Relaxed structures: Ia-3 Gd2O3(110) on Cmcm CaPtO3(110)

1 cell of Gd2O3(110) on 2 of CaPtO3(110), with [1-1-1] along [1-1-2]; the film is strained by −2.9% and −3.5% in the plane and +2.8% along its normal. The learned potential PET-MAD placed the film on the substrate, for up to three pairs of terminations. DFT then relaxed up to 6 Å on each side of the interface, with the rest of the substrate held and the rest of the film rigid, and the same atoms of each slab alone.

The strained slab of Ia-3 Gd2O3(110) alone (40 Gd and 60 O atoms), relaxed in r2SCAN+rVV10:
100
Lattice="5.169 7.3569 0 -5.169 7.3569 0 0 0 30.72" pbc="T T F"
O -2.228 11.44 6.388
Gd -1.048 1.891 6.523
O 2.674 7.571 6.452
O -0.087 3.863 6.625
O -1.77 7.836 6.586
Gd -0.967 13.183 6.735
Gd -1.044 5.84 6.808
O 0.591 11.567 6.946
Gd -0.925 9.799 6.96
O -4.865 7.735 7.056
Gd 1.583 4.181 8.156
O 0.344 6.122 8.44
O -2.378 5.655 8.469
Gd -3.231 7.726 8.537
O 3.266 9.619 8.473
Gd 1.96 7.674 8.574
O 3.244 5.733 8.72
O -2.355 9.764 8.716
O 0.382 9.227 8.751
Gd 1.601 11.155 8.872
O -4.777 7.731 10.224
O 0.607 3.853 10.299
Gd -0.896 5.641 10.316
O 0.089 11.525 10.488
Gd -0.94 2.17 10.56
O -1.994 7.548 10.62
Gd -0.966 9.539 10.562
Gd 4.172 6.063 10.804
O 2.669 7.839 10.765
O -2.265 3.985 10.883
Gd -3.539 7.909 12.245
O 0.494 9.32 12.344
O 0.016 5.956 12.368
O -2.285 9.836 12.407
Gd 1.274 4.012 12.505
Gd 1.332 11.372 12.502
O 0.002 2.073 12.644
O 2.881 5.544 12.601
O 0.483 13.419 12.66
Gd 1.64 7.479 12.766
O -2.288 4.063 14.13
O -2.483 7.553 14.229
Gd -0.982 9.326 14.192
O 3.184 7.843 14.372
Gd -0.954 5.859 14.454
O 0.078 11.228 14.532
Gd -0.953 13.215 14.452
Gd -0.925 2.39 14.712
O 0.576 4.161 14.677
O 0.383 7.652 14.775
Gd 1.621 11.592 16.139
O 2.78 5.655 16.245
O -1.906 9.643 16.261
O 0.38 13.528 16.302
Gd -3.183 7.704 16.4
Gd 1.931 7.702 16.403
O 0.379 1.88 16.498
O -1.925 5.758 16.538
O 2.771 9.753 16.562
Gd 1.633 3.808 16.659
O 0.374 7.746 18.025
O 0.575 11.225 18.125
Gd -0.918 13.008 18.092
Gd -0.953 2.181 18.348
O 0.084 4.166 18.263
Gd -0.954 9.537 18.348
O 3.182 7.551 18.434
Gd -0.989 6.066 18.603
O -2.48 7.849 18.572
O -2.279 11.327 18.671
Gd 1.607 7.919 19.993
O 0.506 1.962 20.075
O 2.873 9.859 20.137
O 0.035 13.326 20.095
Gd 1.322 4.039 20.245
Gd 1.273 11.374 20.24
O -2.3 5.55 20.352
O 0.466 6.08 20.407
O -0.015 9.445 20.425
Gd -3.526 7.471 20.48
Gd -0.961 1.989 21.882
O 2.735 7.555 21.884
O -2.273 11.466 21.862
O -1.993 7.837 22.121
O 0.1 3.869 22.211
Gd -0.932 13.226 22.181
Gd -0.95 5.825 22.253
O 0.596 11.526 22.388
O -4.779 7.661 22.485
Gd -0.926 9.745 22.529
Gd 1.719 4.329 23.739
O 0.511 6.188 23.781
O 3.244 9.653 23.846
Gd -3.217 7.717 23.914
O -2.507 5.685 23.987
Gd 2.013 7.693 23.951
O 0.475 9.306 24.135
O 3.29 5.851 24.164
O -2.618 9.73 24.185
Gd 1.739 11.074 24.165

The interface (32 Ca, 40 Gd, 156 O and 32 Pt atoms), relaxed in r2SCAN+rVV10:
260
Lattice="5.169 7.3569 0 -5.169 7.3569 0 0 0 56" pbc="T T F"
O -1.875 3.848 6.624
O -1.873 7.208 6.623
O 3.296 7.208 6.623
O -1.875 11.204 6.624
Ca -0.739 1.849 7.046
Ca -0.739 9.206 7.046
O 1.185 5.524 7.339
O 1.185 12.88 7.339
Pt 1.821 3.723 7.801
Pt -3.346 7.325 7.799
Pt 1.823 7.325 7.799
Pt 1.821 11.08 7.801
Ca -0.924 5.526 8.069
O -2.688 9.203 8.096
O 2.482 9.203 8.096
Ca -0.924 12.883 8.069
O -0.054 0.323 8.842
O -0.052 3.361 8.841
O -0.054 7.68 8.842
O -0.052 10.718 8.841
O 2.249 3.977 9.722
O -2.923 7.058 9.721
O 2.246 7.058 9.721
O 2.249 11.333 9.722
Ca -1.698 9.197 10.084
Ca 3.471 9.197 10.084
O -0.187 5.518 10.395
O -0.187 12.874 10.395
Pt 0.562 3.679 10.757
Pt -4.607 7.355 10.757
Pt 0.561 7.355 10.757
Pt 0.562 11.036 10.757
O -3.837 9.195 11.033
O 1.332 9.195 11.033
Ca -2.202 5.518 11.453
Ca 2.967 5.518 11.453
O -1.127 3.331 11.873
O -1.127 7.704 11.873
O 4.042 7.704 11.873
O -1.127 10.688 11.873
O 1.294 4.026 12.645
O -3.875 7.009 12.645
O 1.294 7.009 12.645
O 1.294 11.383 12.645
Ca -2.729 9.196 13.011
Ca 2.44 9.196 13.011
O -1.173 5.518 13.507
O -1.173 12.875 13.507
Pt -0.394 3.679 13.755
Pt -0.394 7.357 13.755
Pt 4.775 7.357 13.755
Pt -0.394 11.035 13.755
O 0.385 1.839 14.004
O 0.385 9.196 14.004
Ca -3.229 5.518 14.5
Ca 1.94 5.518 14.5
O -2.082 3.331 14.866
O -2.082 7.704 14.866
O 3.087 7.704 14.866
O -2.082 10.688 14.866
O 0.339 4.026 15.639
O -4.83 7.009 15.639
O 0.339 7.009 15.639
O 0.339 11.383 15.639
Ca -3.684 9.196 16.004
Ca 1.485 9.196 16.004
O -2.128 5.518 16.5
O 3.041 5.518 16.5
Pt -1.349 3.679 16.749
Pt -1.349 7.357 16.749
Pt 3.82 7.357 16.749
Pt -1.349 11.035 16.749
O -0.57 1.839 16.997
O -0.57 9.196 16.997
Ca 0.986 5.518 17.494
Ca 0.985 12.875 17.494
O 2.132 3.331 17.859
O -3.037 7.704 17.859
O 2.132 7.704 17.859
O 2.132 10.688 17.859
O -0.616 4.026 18.632
O -0.616 7.009 18.632
O 4.553 7.009 18.632
O -0.616 11.383 18.632
Ca 0.53 1.839 18.997
Ca 0.53 9.196 18.997
O -3.083 5.518 19.494
O 2.086 5.518 19.494
Pt -2.304 3.679 19.742
Pt -2.304 7.357 19.742
Pt 2.865 7.357 19.742
Pt -2.304 11.035 19.742
O -1.525 9.196 19.991
O 3.644 9.196 19.991
Ca 0.031 5.518 20.487
Ca 0.03 12.875 20.487
O 1.177 3.331 20.853
O -3.992 7.704 20.853
O 1.177 7.704 20.853
O 1.177 10.688 20.853
O -1.571 4.026 21.625
O -1.571 7.009 21.625
O 3.598 7.009 21.625
O -1.571 11.383 21.625
Ca -0.425 1.839 21.991
Ca -0.425 9.196 21.991
O 1.131 5.518 22.487
O 1.131 12.875 22.487
Pt 1.91 3.679 22.736
Pt -3.259 7.357 22.736
Pt 1.91 7.357 22.736
Pt 1.91 11.035 22.736
O -2.48 9.196 22.984
O 2.689 9.196 22.984
Ca -0.924 5.518 23.48
Ca -0.925 12.875 23.48
O 0.222 0.347 23.846
O 0.222 3.331 23.846
O 0.222 7.704 23.846
O 0.222 10.688 23.846
O -2.543 4.022 24.623
O 2.659 4.015 24.613
O -2.533 7.02 24.622
O 2.649 7.02 24.617
Ca -1.427 9.194 25.012
Ca 3.737 9.201 25.004
O 0.173 5.52 25.462
O 0.166 12.88 25.485
Pt 0.97 3.689 25.701
Pt -4.207 7.367 25.725
Pt 0.959 7.35 25.711
Pt 0.95 11.035 25.731
O 1.717 9.194 26.045
O -3.441 9.205 26.06
Ca -1.961 5.521 26.537
Ca 3.224 5.522 26.477
O -0.719 3.416 26.719
O -0.716 7.63 26.757
O 4.466 7.697 26.811
O -0.708 10.703 26.832
O 1.674 4.027 27.583
O -3.494 7.039 27.604
O 1.643 7.02 27.6
O 1.644 11.362 27.613
Ca 2.604 9.163 28.25
Ca -2.528 9.226 28.31
O -0.825 12.883 28.422
O -0.856 5.526 28.501
Pt -0.113 3.655 28.599
Pt -0.136 7.399 28.651
Pt 5.082 7.36 28.659
Pt -0.114 11.044 28.694
O 0.542 1.851 28.995
O 0.531 9.204 29.058
Ca 2.381 5.537 29.621
O -1.681 3.39 29.686
O -1.638 7.6 29.836
O 3.504 7.596 29.764
O -1.67 10.848 29.845
Ca -2.839 5.477 29.858
O 0.453 12.892 31.349
O 0.609 1.61 31.838
Gd -0.868 3.276 31.834
O -1.865 5.329 31.911
O 2.599 5.599 31.949
Gd 4.22 7.327 31.972
O 0.024 9.31 32.024
Gd -0.871 7.383 32.062
Gd -0.95 11.199 32.115
O 3.037 9.12 32.537
Gd -3.462 5.662 33.519
O 0.07 3.757 33.793
O 0.523 7.109 33.751
O -2.218 7.596 33.762
Gd -3.83 9.136 33.9
Gd 1.329 9.198 33.889
O -2.236 10.704 33.949
O 0.473 11.276 33.986
O 0.061 14.479 34.014
Gd 1.693 5.268 34.094
O -2.474 5.32 35.569
Gd -0.953 7.1 35.601
O 2.912 9.203 35.563
O 3.182 5.633 35.743
Gd -0.92 11.022 35.821
Gd -0.916 3.632 35.85
O 0.101 9.025 35.917
O 0.618 1.937 36.063
O 0.414 5.444 36.149
Gd 4.284 7.52 36.089
Gd 1.665 9.376 37.529
O -2.368 10.786 37.627
O -1.89 7.422 37.652
O 0.411 11.302 37.69
Gd -3.148 5.479 37.789
Gd 1.963 5.481 37.785
O -1.876 3.539 37.928
O -4.755 7.01 37.885
O 2.813 7.528 37.944
Gd -3.514 8.946 38.049
O 0.415 5.529 39.414
O 0.61 9.02 39.513
Gd -0.891 10.793 39.476
O 0.111 1.953 39.655
Gd -0.92 7.325 39.737
Gd 4.248 7.324 39.736
O 3.217 5.337 39.815
Gd -0.948 3.856 39.995
O -2.45 5.628 39.961
O -2.256 9.118 40.058
Gd 1.674 5.702 41.422
O -4.653 7.121 41.529
O 0.033 11.109 41.544
O 2.915 7.638 41.586
Gd -3.804 9.169 41.687
Gd 1.31 9.17 41.684
O -2.252 3.346 41.782
O 0.525 3.863 41.845
O 0.051 7.225 41.822
Gd -3.506 5.274 41.943
O -2.247 9.213 43.308
O 2.72 5.335 43.408
Gd 4.213 7.118 43.376
O -1.957 5.632 43.547
Gd -0.921 3.647 43.632
Gd -0.919 11.003 43.632
O 0.113 1.661 43.717
Gd -0.884 7.532 43.887
O 0.606 9.315 43.855
O 0.406 12.793 43.955
Gd -3.48 9.385 45.277
O -2.379 3.429 45.358
O 0.423 3.968 45.42
O 3.26 7.435 45.379
Gd -3.195 5.505 45.529
Gd 2.022 5.483 45.523
O 0.427 7.016 45.636
O -2.34 7.546 45.69
O -1.858 10.911 45.709
Gd 1.652 8.937 45.764
O 0.399 12.932 47.145
O 0.56 1.664 47.167
Gd -0.912 3.455 47.165
O 0.119 9.303 47.405
O -1.974 5.335 47.495
Gd -0.924 7.291 47.536
Gd 4.227 7.336 47.464
O 2.7 5.636 47.672
O 2.906 9.127 47.769
Gd -0.947 11.212 47.812
Gd -3.593 5.795 49.023
O 0.051 3.763 49.129
O -2.384 7.654 49.065
Gd -3.887 9.159 49.234
Gd 1.344 9.184 49.198
O 0.634 7.152 49.271
Gd 1.557 5.183 49.449
O -2.349 10.773 49.418
O 0.005 14.675 49.447
O 0.744 11.196 49.468

The interface (32 Ca, 40 Gd, 156 O and 32 Pt atoms), relaxed in r2SCAN+rVV10:
260
Lattice="5.169 7.3569 0 -5.169 7.3569 0 0 0 57.6" pbc="T T F"
O -4.436 8.285 7.066
O 0.733 8.285 7.066
O -2.022 4.321 7.623
O -2.022 11.678 7.623
Ca -0.847 2.398 7.735
Ca -0.847 9.755 7.735
O 0.853 5.71 8.321
O 0.853 13.067 8.321
Pt -3.744 7.621 8.686
Pt 1.425 7.621 8.686
Pt 1.645 3.95 8.751
Pt 1.645 11.307 8.751
O -2.792 9.367 8.859
O 2.377 9.367 8.859
Ca -1.163 5.598 9.341
Ca -1.163 12.954 9.341
O -0.158 3.416 9.814
O -0.158 10.773 9.814
O -0.151 0.347 9.892
O -0.151 7.704 9.892
O -2.906 7.033 10.585
O 2.263 7.033 10.585
O 2.223 3.99 10.655
O 2.223 11.347 10.655
Ca -1.777 9.189 10.924
Ca 3.392 9.189 10.924
O -0.196 5.515 11.451
O -0.196 12.872 11.451
Pt 0.546 3.674 11.723
Pt -4.586 7.351 11.733
Pt 0.584 7.351 11.733
Pt 0.545 11.031 11.723
O -3.828 9.194 11.96
O 1.341 9.194 11.96
Ca -2.249 5.553 12.433
Ca 2.92 5.553 12.433
O -1.127 3.331 12.826
O -1.127 7.704 12.826
O 4.042 7.704 12.826
O -1.127 10.688 12.826
O 1.294 4.026 13.599
O -3.875 7.009 13.599
O 1.294 7.009 13.599
O 1.294 11.383 13.599
Ca -2.729 9.196 13.964
Ca 2.44 9.196 13.964
O -1.173 5.518 14.461
O -1.173 12.875 14.461
Pt -0.394 3.679 14.709
Pt -0.394 7.357 14.709
Pt 4.775 7.357 14.709
Pt -0.394 11.035 14.709
O 0.385 1.839 14.958
O 0.385 9.196 14.958
Ca -3.229 5.518 15.454
Ca 1.94 5.518 15.454
O -2.082 3.331 15.819
O -2.082 7.704 15.819
O 3.087 7.704 15.819
O -2.082 10.688 15.819
O 0.339 4.026 16.592
O -4.83 7.009 16.592
O 0.339 7.009 16.592
O 0.339 11.383 16.592
Ca -3.684 9.196 16.958
Ca 1.485 9.196 16.958
O -2.128 5.518 17.454
O 3.041 5.518 17.454
Pt -1.349 3.679 17.702
Pt -1.349 7.357 17.702
Pt 3.82 7.357 17.702
Pt -1.349 11.035 17.702
O -0.57 1.839 17.951
O -0.57 9.196 17.951
Ca 0.986 5.518 18.447
Ca 0.985 12.875 18.447
O 2.132 3.331 18.813
O -3.037 7.704 18.813
O 2.132 7.704 18.813
O 2.132 10.688 18.813
O -0.616 4.026 19.585
O -0.616 7.009 19.585
O 4.553 7.009 19.585
O -0.616 11.383 19.585
Ca 0.53 1.839 19.951
Ca 0.53 9.196 19.951
O -3.083 5.518 20.447
O 2.086 5.518 20.447
Pt -2.304 3.679 20.696
Pt -2.304 7.357 20.696
Pt 2.865 7.357 20.696
Pt -2.304 11.035 20.696
O -1.525 9.196 20.944
O 3.644 9.196 20.944
Ca 0.031 5.518 21.441
Ca 0.03 12.875 21.441
O 1.177 3.331 21.806
O -3.992 7.704 21.806
O 1.177 7.704 21.806
O 1.177 10.688 21.806
O -1.571 4.026 22.579
O -1.571 7.009 22.579
O 3.598 7.009 22.579
O -1.571 11.383 22.579
Ca -0.425 1.839 22.944
Ca -0.425 9.196 22.944
O 1.131 5.518 23.441
O 1.131 12.875 23.441
Pt 1.91 3.679 23.689
Pt -3.259 7.357 23.689
Pt 1.91 7.357 23.689
Pt 1.91 11.035 23.689
O -2.48 9.196 23.938
O 2.689 9.196 23.938
Ca -0.924 5.518 24.434
Ca -0.925 12.875 24.434
O 0.222 0.347 24.8
O 0.222 3.331 24.8
O 0.222 7.704 24.8
O 0.222 10.688 24.8
O -2.514 4.018 25.567
O 2.659 4.029 25.57
O -2.542 7.01 25.563
O 2.639 7.009 25.563
Ca -1.398 9.168 25.939
Ca 3.781 9.168 25.95
O 0.182 12.876 26.445
O 0.165 5.526 26.456
Pt 0.981 3.694 26.666
Pt -4.228 7.371 26.665
Pt 0.951 7.366 26.653
Pt 0.986 11.03 26.662
O -3.441 9.208 26.938
O 1.739 9.195 26.937
Ca -1.909 5.491 27.538
Ca 3.328 5.52 27.534
O -0.677 3.363 27.733
O -0.743 7.701 27.776
O 4.45 7.71 27.834
O -0.672 10.713 27.754
O -3.47 7.041 28.475
O 1.725 7.045 28.462
O 1.752 11.296 28.53
O 1.722 3.997 28.555
Ca -2.391 9.109 28.996
Ca 2.798 9.112 29.035
O -0.843 5.361 29.54
O -0.675 12.729 29.536
Pt -0.006 3.48 29.632
Pt 0.108 7.072 29.593
Pt 0.064 10.778 29.603
Pt -4.986 7.178 29.717
O 0.768 8.985 29.99
O 0.798 1.733 30.086
O -1.462 10.245 30.692
O -1.469 2.947 30.767
Ca 2.648 4.903 30.823
O 0.991 6.332 31.125
Ca -2.686 4.814 31.321
O -4.15 6.575 31.298
O 3.915 7.955 32.874
Gd -0.618 9.984 32.918
O 1.053 11.531 32.94
O -1.865 12.038 32.886
Gd -0.479 2.58 32.987
Gd -0.146 6.64 32.999
O -1.3 4.693 33.087
O -1.79 8.026 33.129
O 0.957 8.547 33.286
Gd -0.14 13.487 33.272
O 1.117 2.671 34.521
Gd 2.449 7.947 34.701
O 0.931 6.131 34.817
O -1.618 2.504 34.931
Gd -2.785 4.417 34.868
O -3.75 6.424 34.87
Gd 2.467 4.465 34.976
O -1.191 10.146 35.143
Gd -2.689 8.346 35.171
O 3.822 6.227 35.281
Gd -0.143 2.842 36.615
O -1.413 4.761 36.738
O 1.029 11.596 36.724
O 1.521 8.257 36.777
Gd 0.21 6.295 36.93
Gd 0.19 13.651 36.898
O -1.389 7.833 36.98
O -4.149 8.36 37.035
O 1.478 4.324 37.056
Gd -0.133 9.761 37.136
O 3.799 6.35 38.523
O -1.176 2.483 38.622
Gd -2.676 4.256 38.585
Gd -2.706 8.145 38.844
Gd 2.464 8.145 38.846
O -1.674 10.13 38.764
O -3.737 6.158 38.924
Gd 2.435 4.677 39.104
O 0.934 6.448 39.07
O 1.127 9.938 39.167
Gd -0.111 13.879 40.532
O -1.27 7.941 40.638
O -1.753 4.573 40.653
O -4.039 8.458 40.695
Gd -0.475 2.633 40.793
Gd -0.42 9.989 40.796
O 1.131 4.167 40.891
O 3.435 8.045 40.931
O -1.26 12.04 40.954
Gd -0.122 6.095 41.052
O 1.136 10.033 42.417
O -4.234 6.155 42.517
Gd -2.741 7.938 42.485
Gd -2.704 4.467 42.741
Gd 2.463 4.468 42.741
O 1.426 6.453 42.656
O -1.672 9.838 42.827
O -1.179 2.778 42.964
Gd 2.499 8.353 42.996
O -1.379 6.256 43.064
Gd -0.12 10.196 44.429
O 1.016 4.249 44.528
O -3.675 8.242 44.553
O -1.374 12.122 44.591
Gd 0.178 6.301 44.686
Gd 0.236 13.656 44.689
O 3.798 7.83 44.785
O 1.027 8.348 44.844
O 1.508 11.717 44.828
Gd -0.13 2.409 44.95
Gd 2.491 4.239 46.338
O -1.382 6.348 46.255
O -1.191 9.826 46.355
O -1.687 2.767 46.53
O 1.44 6.144 46.65
Gd -2.715 8.147 46.578
Gd 2.477 8.127 46.581
Gd -2.733 4.688 46.82
O -4.223 6.454 46.846
O 1.107 2.565 46.923
Gd -0.08 6.52 48.245
O 3.904 7.901 48.374
O 1.127 8.443 48.355
O -1.695 11.917 48.35
Gd -0.438 9.986 48.518
Gd -0.445 2.594 48.58
O -1.262 4.676 48.646
O -1.73 8.056 48.61
O 1.154 11.543 48.64
Gd -0.067 13.475 48.918
O 1.173 2.628 50.039
O 0.993 6.11 50.091
Gd 2.469 7.846 50.098
Gd -2.64 4.464 50.25
Gd 2.498 4.487 50.3
O -3.533 6.448 50.421
Gd -2.655 8.452 50.497
O 3.226 9.836 50.456
O -1.21 10.076 50.599
O 3.755 6.21 50.654

The strained slab of Ia-3 Gd2O3(110) alone (40 Gd and 60 O atoms), relaxed in r2SCAN+rVV10:
100
Lattice="5.169 7.3569 0 -5.169 7.3569 0 0 0 30.72" pbc="T T F"
Gd -0.236 6.587 6.377
O 4.048 7.97 6.383
O 1.009 8.395 6.428
O -1.857 11.864 6.413
O -1.2 4.624 6.601
Gd -0.565 9.994 6.6
Gd -0.422 2.608 6.664
O -1.777 7.986 6.731
O 0.969 11.489 6.808
Gd -0.238 13.376 6.85
Gd 2.391 7.967 8.081
O 1.107 2.646 8.16
O 0.842 6.175 8.234
Gd -2.725 4.51 8.366
O -3.817 6.461 8.411
O -1.649 2.496 8.484
Gd 2.408 4.468 8.453
O -1.214 10.133 8.712
O 3.75 6.245 8.752
Gd -2.703 8.322 8.764
Gd -0.166 2.85 10.186
O 1.522 8.266 10.246
O -1.392 4.782 10.321
O 1.027 11.615 10.251
Gd 0.222 6.316 10.431
Gd 0.148 13.649 10.419
O -1.388 7.837 10.539
O 1.473 4.35 10.568
O -4.177 8.352 10.596
Gd -0.127 9.778 10.68
Gd -2.701 4.262 12.113
O 3.774 6.356 12.051
O -1.2 2.489 12.15
O -1.698 10.136 12.293
Gd -2.731 8.151 12.373
Gd 2.439 8.151 12.374
O -3.762 6.164 12.453
Gd 2.411 4.683 12.633
O 0.91 6.454 12.598
O 1.103 9.944 12.696
Gd -0.135 13.885 14.06
O -1.777 4.579 14.181
O -1.294 7.948 14.166
O -4.063 8.464 14.223
Gd -0.5 2.639 14.321
Gd -0.445 9.995 14.324
O 1.107 4.173 14.419
O 3.41 8.051 14.459
O -1.285 12.046 14.483
Gd -0.147 6.101 14.58
O 1.112 10.039 15.946
O -4.258 6.161 16.046
Gd -2.766 7.944 16.013
O 1.402 6.459 16.184
Gd -2.729 4.473 16.269
Gd 2.438 4.474 16.269
O -1.697 9.844 16.355
O -1.204 2.785 16.493
Gd 2.475 8.359 16.524
O -1.404 6.263 16.592
Gd -0.144 10.202 17.958
O 0.992 4.256 18.056
O -3.7 8.248 18.081
O -1.399 12.129 18.119
Gd 0.154 6.308 18.214
Gd 0.211 13.662 18.217
O 3.773 7.837 18.314
O 1.003 8.355 18.372
O 1.484 11.723 18.357
Gd -0.155 2.415 18.478
O -1.407 6.354 19.783
Gd 2.467 4.245 19.866
O -1.215 9.832 19.884
O -1.711 2.773 20.058
Gd 2.453 8.134 20.109
Gd -2.74 8.153 20.107
O 1.415 6.15 20.178
Gd -2.757 4.694 20.349
O -4.247 6.46 20.374
O 1.083 2.571 20.452
Gd -0.105 6.527 21.773
O 3.879 7.907 21.902
O 1.102 8.449 21.883
O -1.719 11.924 21.878
Gd -0.462 9.992 22.046
Gd -0.469 2.601 22.109
O -1.754 8.062 22.138
O -1.286 4.683 22.174
O 1.129 11.549 22.169
Gd -0.091 13.481 22.446
O 1.149 2.634 23.568
O 0.968 6.117 23.619
Gd 2.445 7.852 23.626
Gd -2.664 4.47 23.778
Gd 2.474 4.494 23.829
O -3.558 6.455 23.95
Gd -2.68 8.458 24.025
O 3.202 9.842 23.984
O -1.234 10.082 24.127
O 3.731 6.216 24.183
